Relaxed surfaces of Sm3TiSb5 (P63/mcm)

Miller indices refer to the conventional cell with roughly a = 9.2 Å, c = 6.1 Å. A slab's termination, or an adsorbate's site, needn't be the most stable one. Unless it was free, the lattice is the bulk crystal's, which may come from another functional.

A (10-10) slab (20 Sb, 12 Sm and 4 Ti atoms), relaxed in PBEsol:
36
Lattice="6.1059 0 0 0 9.2354 0 0 0 29.5709" pbc="T T F"
Sb 0 0 7.95
Sb 3.053 0 7.95
Sm 4.579 2.649 8.069
Sm 1.526 6.586 8.069
Sb 1.526 3.544 8.614
Sb 4.579 5.692 8.614
Sm 1.526 1.113 10.602
Sm 4.579 8.122 10.602
Ti 0 4.618 10.808
Ti 3.053 4.618 10.808
Sb 4.579 2.231 10.988
Sb 1.526 7.004 10.988
Sb 1.526 3.381 12.808
Sb 4.579 5.855 12.808
Sb 0 0 13.339
Sb 3.053 0 13.339
Sm 4.579 2.929 13.95
Sm 1.526 6.307 13.95
Sm 1.526 1.689 15.621
Sm 4.579 7.547 15.621
Sb 0 4.618 16.232
Sb 3.053 4.618 16.232
Sb 4.579 1.237 16.762
Sb 1.526 7.998 16.762
Sb 1.526 2.387 18.583
Sb 4.579 6.849 18.583
Ti 0 0 18.763
Ti 3.053 0 18.763
Sm 4.579 3.505 18.969
Sm 1.526 5.731 18.969
Sb 4.579 1.074 20.957
Sb 1.526 8.162 20.957
Sm 1.526 1.968 21.502
Sm 4.579 7.267 21.502
Sb 0 4.618 21.621
Sb 3.053 4.618 21.621

A (11-20) slab (30 Sb, 18 Sm and 6 Ti atoms), relaxed in PBEsol:
54
Lattice="6.1059 0 0 0 15.9962 0 0 0 29.4518" pbc="T T F"
Sb 1.526 0 7.853
Sb 4.579 1.874 8.713
Sm 1.526 2.934 8.671
Sm 1.526 13.062 8.671
Sb 4.579 14.123 8.713
Sm 1.526 7.998 9.425
Sb 3.116 5.393 9.895
Sb 6.043 5.393 9.895
Sb 3.116 10.603 9.895
Sb 6.043 10.603 9.895
Ti 3.096 0 10.223
Ti 6.063 0 10.223
Sm 4.579 7.998 11.34
Sb 1.526 2.016 11.459
Sb 1.526 13.981 11.459
Sm 4.579 3.124 11.708
Sm 4.579 12.873 11.708
Sb 1.526 7.998 12.402
Sb 4.579 0 12.526
Sm 1.526 4.981 12.819
Sm 1.526 11.015 12.819
Sb 4.579 5.881 13.598
Sb 4.579 10.115 13.598
Sm 1.526 0 13.739
Sb 0 2.762 14.726
Sb 3.053 2.762 14.726
Ti 0 7.998 14.726
Ti 3.053 7.998 14.726
Sb 0 13.235 14.726
Sb 3.053 13.235 14.726
Sm 4.579 0 15.713
Sb 1.526 5.881 15.854
Sb 1.526 10.115 15.854
Sm 4.579 4.981 16.633
Sm 4.579 11.015 16.633
Sb 1.526 0 16.925
Sb 4.579 7.998 17.05
Sm 1.526 3.124 17.744
Sm 1.526 12.873 17.744
Sb 4.579 2.016 17.993
Sb 4.579 13.981 17.993
Sm 1.526 7.998 18.112
Ti 0.043 0 19.229
Ti 3.01 0 19.229
Sb 0.063 5.393 19.557
Sb 2.99 5.393 19.557
Sb 0.063 10.603 19.557
Sb 2.99 10.603 19.557
Sm 4.579 7.998 20.027
Sb 1.526 1.874 20.739
Sb 1.526 14.123 20.739
Sm 4.579 2.934 20.78
Sm 4.579 13.062 20.78
Sb 4.579 0 21.599

A (21-30) slab (40 Sb, 24 Sm and 8 Ti atoms), relaxed in PBEsol:
72
Lattice="6.1059 0 0 0 24.4346 0 0 0 29.1997" pbc="T T F"
Sb 1.526 1.339 7.866
Sm 1.526 4.367 8.11
Sb 4.579 3.34 8.342
Sb 3.094 6.911 8.879
Sb 6.065 6.911 8.879
Sb 4.579 24.131 9.008
Sm 1.526 23.047 9.192
Sm 4.579 9.416 9.875
Ti 3.082 1.785 10.2
Ti 6.077 1.785 10.2
Sb 1.526 10.138 10.626
Sb 3.102 20.852 10.812
Sb 6.057 20.852 10.812
Sb 1.526 3.983 11.037
Sm 1.526 18.174 10.955
Sm 4.579 5.065 11.117
Sm 1.526 13.2 11.121
Sb 4.579 12.183 11.387
Sm 1.526 7.177 11.727
Sb 1.526 0.02 11.764
Sb 3.123 15.773 11.976
Sb 6.036 15.773 11.976
Sm 4.579 23.406 12.19
Sb 4.579 2.167 12.461
Sb 4.579 8.093 12.514
Sm 4.579 18.701 12.721
Ti 0.016 10.412 13.045
Ti 3.037 10.412 13.045
Sm 1.526 2.419 13.64
Sm 1.526 21.779 13.592
Sb 1.526 18.725 13.898
Sb 1.526 12.685 13.998
Sb 0.017 5.341 14.113
Sb 3.036 5.341 14.113
Sm 4.579 13.83 14.164
Sb 1.526 8.573 14.563
Sb 4.579 21.098 14.637
Sm 1.526 15.841 15.036
Sb 3.07 24.33 15.087
Sb 6.089 24.33 15.087
Sb 4.579 16.986 15.201
Sb 4.579 10.946 15.302
Sm 4.579 2.817 15.56
Sm 4.579 7.892 15.607
Ti 3.069 19.259 16.155
Ti 6.09 19.259 16.155
Sm 1.526 10.969 16.479
Sb 1.526 3.069 16.739
Sb 1.526 21.577 16.685
Sm 1.526 6.265 17.01
Sb 0.07 13.898 17.224
Sb 2.983 13.898 17.224
Sb 4.579 5.216 17.435
Sm 4.579 22.494 17.473
Sb 1.526 17.487 17.813
Sm 1.526 0.171 18.082
Sm 4.579 16.47 18.078
Sb 4.579 1.253 18.162
Sm 4.579 11.497 18.245
Sb 0.049 8.819 18.388
Sb 3.004 8.819 18.388
Sb 4.579 19.532 18.573
Ti 0.029 3.451 19
Ti 3.024 3.451 19
Sm 1.526 20.255 19.324
Sm 4.579 6.624 20.007
Sb 1.526 5.54 20.191
Sb 0.041 22.759 20.321
Sb 3.012 22.759 20.321
Sb 1.526 1.896 20.858
Sm 4.579 0.869 21.09
Sb 4.579 3.897 21.334

A (11-21) slab (30 Sb, 18 Sm and 6 Ti atoms), relaxed in PBEsol with the first 25 atoms held:
54
Lattice="11.0714 0 0 -0.4845 11.0608 0 0 0 26.5368" pbc="T T F"
Sb 8.903 1.59 11.413
Sb 5.201 2.455 11.441
Sb 2.225 5.304 11.441
Ti 5.051 5.277 11.413
Sb 7.877 5.251 11.385
Sb 4.901 8.099 11.385
Sb 1.199 8.964 11.413
Sb 8.569 8.952 12.279
Sm 10.521 6.571 12.768
Sm 6.105 10.798 12.768
Sm 0.146 0.152 13.202
Sm 2.737 2.86 13.307
Sb 10.587 3.349 13.255
Ti 6.735 7.036 13.255
Sb 2.883 10.723 13.255
Sm 7.365 3.274 13.741
Sm 2.949 7.501 13.741
Sb 4.901 5.121 14.231
Sb 8.753 0.556 15.068
Sb 5.051 1.422 15.096
Sb 1.199 5.109 15.096
Sb 8.569 5.974 15.124
Sb 0.173 8.769 15.068
Sb 5.593 8.822 15.124
Ti 8.419 8.795 15.096
Sb 8.931 5.231 7.791
Sb 4.835 9.152 7.791
Sb 4.953 5.174 8.499
Sm 7.148 3.117 9.219
Sm 2.801 7.277 9.219
Sb 10.531 7.153 9.286
Sm 7.129 7.448 9.287
Sb 6.685 10.834 9.286
Sb 1.482 1.548 9.924
Ti 3.356 3.506 9.86
Sm 9.851 10.292 9.853
Sm 10.669 4.035 10.164
Sm 3.564 10.836 10.164
Sb 1.346 1.406 15.828
Sm 9.836 3.227 16.37
Sm 2.794 9.968 16.37
Ti 10.111 10.564 16.752
Sm 3.385 3.537 16.94
Sm 6.149 6.424 16.894
Sb 6.699 3.326 17.134
Sb 3.03 6.838 17.134
Sm 6.877 0.194 17.455
Sm -0.107 6.879 17.455
Sb 8.381 8.757 17.997
Ti 1.202 1.256 18.528
Sb 3.872 0.752 18.785
Sb 0.582 3.902 18.785
Sb 9.616 1.083 18.939
Sb 0.661 9.654 18.939
